Relaxed structures from a DFT study of Si at the Σ5 (310)[001] symmetric tilt grain boundary in bcc W

They can include metastable forms and reference structures, such as a clean host or a free molecule. Learned potentials proposed many of the starting structures, and made any amorphous part.

A slab (SiW129), relaxed in r2SCAN with the first 15 atoms held:
130
Lattice="7.9225 5.0106 0 -7.9225 5.0106 0 0 0 37.97" pbc="T T F"
W -0.352 1.51 18.25
W -5.105 6.521 18.25
W -1.937 6.521 18.25
W 1.232 6.521 18.25
W 4.401 6.521 18.25
W -6.332 4.482 19.484
W -3.163 4.482 19.484
W 0.006 4.482 19.484
W 3.174 4.482 19.484
W 6.343 4.482 19.484
W 0.369 1.511 20.71
W -4.384 6.522 20.71
W -1.216 6.522 20.71
W 1.953 6.522 20.71
W 5.122 6.522 20.71
W -6.627 5.44 6.497
W -3.458 5.44 6.497
W -0.289 5.439 6.497
W 2.879 5.44 6.497
W 6.048 5.44 6.497
W -5.046 3.555 7.309
W -1.877 3.555 7.309
W 1.292 3.555 7.309
W 4.461 3.555 7.309
W -0.292 8.566 7.309
W -0.291 1.514 8.282
W -5.044 6.525 8.282
W -1.875 6.525 8.282
W 1.294 6.525 8.282
W 4.463 6.525 8.282
W -6.627 4.503 9.321
W -3.458 4.503 9.321
W -0.289 4.503 9.321
W 2.88 4.503 9.321
W 6.049 4.503 9.321
W -1.873 2.494 10.307
W 1.296 2.494 10.307
W -3.458 7.505 10.307
W -0.289 7.505 10.307
W 2.88 7.505 10.307
W -0.292 0.5 11.31
W -5.046 5.511 11.31
W -1.877 5.511 11.31
W 1.292 5.511 11.31
W 4.461 5.511 11.31
W -3.464 3.511 12.311
W -0.295 3.511 12.311
W 2.874 3.511 12.311
W -1.88 8.522 12.311
W 1.289 8.522 12.311
W -1.873 1.505 13.316
W 1.296 1.505 13.316
W -3.458 6.516 13.316
W -0.289 6.516 13.316
W 2.88 6.516 13.316
W -5.041 4.515 14.317
W -1.872 4.515 14.317
W 1.297 4.515 14.317
W 4.466 4.515 14.317
W -0.288 9.526 14.317
W -3.462 2.517 15.304
W -0.292 2.517 15.304
W 2.876 2.517 15.304
W -1.877 7.527 15.304
W 1.292 7.527 15.304
W -6.629 5.505 16.316
W -3.46 5.504 16.317
W -0.291 5.505 16.317
W 2.878 5.504 16.317
W 6.047 5.505 16.316
W -5.04 3.518 17.336
W -1.871 3.518 17.336
W 1.299 3.517 17.337
W 4.468 3.518 17.337
W -0.286 8.529 17.337
W -4.455 3.519 21.63
W -1.287 3.519 21.629
W 1.883 3.519 21.632
W 5.052 3.518 21.63
W 0.298 8.529 21.632
W -6.034 5.505 22.647
W 0.302 5.504 22.646
W 6.641 5.505 22.65
W -2.867 5.506 22.654
W 3.471 5.505 22.651
W -2.866 2.515 23.658
W 0.303 2.517 23.66
W 3.473 2.514 23.659
W -1.281 7.526 23.659
W 1.889 7.527 23.659
W -4.451 4.51 24.647
W -1.285 4.51 24.647
W 5.054 4.513 24.648
W 1.885 4.514 24.65
W 0.301 9.523 24.65
W -1.285 1.506 25.647
W 1.887 1.506 25.642
W 0.297 6.516 25.643
W 3.469 6.517 25.649
W -2.869 6.517 25.663
W 3.474 3.507 26.65
W -2.864 3.507 26.663
W 0.305 3.508 26.662
W -1.28 8.519 26.65
W 1.89 8.52 26.661
W 0.306 0.489 27.65
W -4.451 5.501 27.648
W -1.277 5.502 27.648
W 1.887 5.5 27.65
W 5.058 5.501 27.655
W -1.283 2.495 28.65
W 1.89 2.487 28.637
W 0.301 7.497 28.638
W 3.474 7.506 28.65
W -2.865 7.518 28.674
W 3.453 4.534 29.65
W -6.045 4.518 29.692
W -2.866 4.502 29.705
W 0.309 4.518 29.695
W 6.654 4.534 29.65
W 0.3 1.561 30.65
W -4.481 6.534 30.608
W -1.256 6.538 30.608
W 5.055 6.537 30.697
W 1.887 6.574 30.651
Si 5.052 3.414 31.349
W -4.45 3.408 31.474
W -1.277 3.406 31.474
W 1.893 3.474 31.466
W 0.298 8.487 31.464
